Relaxed crystal structures

Gd2W3O12 (Pbcn), relaxed in r2SCAN:
{"group": "Pbcn", "cell": {"a": 14.229, "b": 10.164, "c": 10.267}, "sites": [["Gd", "8d", 0.1178, 0.2492, 0.0312], ["W", "4c", 0, 0.9749, 0.25], ["W", "8d", 0.1425, 0.3905, 0.3851], ["O", "8d", 0.0343, 0.3191, 0.4329], ["O", "8d", 0.0611, 0.1256, 0.8631], ["O", "8d", 0.0818, 0.0762, 0.1665], ["O", "8d", 0.1384, 0.4371, 0.9127], ["O", "8d", 0.1607, 0.3601, 0.2167], ["O", "8d", 0.2353, 0.32, 0.4775]]}

K3MnO3 (P21/c), relaxed in r2SCAN:
{"group": "P2_1/c", "cell": {"a": 6.594, "b": 11.411, "c": 6.712, "beta": 96.57}, "sites": [["K", "4e", 0.0197, 0.2244, 0.0763], ["K", "4e", 0.3477, 0.512, 0.6421], ["K", "4e", 0.4717, 0.2097, 0.4964], ["Mn", "4e", 0.157, 0.504, 0.1583], ["O", "4e", 0.1102, 0.0742, 0.4013], ["O", "4e", 0.2736, 0.1192, 0.8069], ["O", "4e", 0.3007, 0.6282, 0.2807]]}

Gd5C2Cl9 (P21/c), relaxed in r2SCAN:
{"group": "P2_1/c", "cell": {"a": 9.399, "b": 16.171, "c": 12.986, "beta": 120.37}, "sites": [["Gd", "4e", 0.0017, 0.1669, 0.2249], ["Gd", "4e", 0.005, 0.0561, 0.7313], ["Gd", "4e", 0.1727, 0.5443, 0.5388], ["Gd", "4e", 0.2317, 0.1891, 0.0571], ["Gd", "4e", 0.3776, 0.0589, 0.3214], ["C", "4e", 0.0733, 0.0314, 0.1741], ["C", "4e", 0.1329, 0.0904, 0.123], ["Cl", "4e", 0.0716, 0.6936, 0.6662], ["Cl", "4e", 0.0954, 0.5708, 0.1491], ["Cl", "4e", 0.0992, 0.1958, 0.6411], ["Cl", "4e", 0.2905, 0.6733, 0.4672], ["Cl", "4e", 0.3008, 0.1813, 0.4345], ["Cl", "4e", 0.3056, 0.0678, 0.9416], ["Cl", "4e", 0.3154, 0.5567, 0.9568], ["Cl", "4e", 0.4759, 0.5627, 0.7385], ["Cl", "4e", 0.482, 0.68, 0.2433]]}

Gd3GaO6 (Cmc21), relaxed in r2SCAN:
{"group": "Cmc2_1", "cell": {"a": 8.985, "b": 11.263, "c": 5.477}, "sites": [["Gd", "4a", 0, 0.1032, 0], ["Gd", "8b", 0.193, 0.3944, 0.0452], ["Ga", "4a", 0, 0.3074, 0.5777], ["O", "4a", 0, 0.2845, 0.2456], ["O", "4a", 0, 0.4595, 0.7143], ["O", "8b", 0.1562, 0.2375, 0.7508], ["O", "8b", 0.16, 0.0152, 0.2741]]}
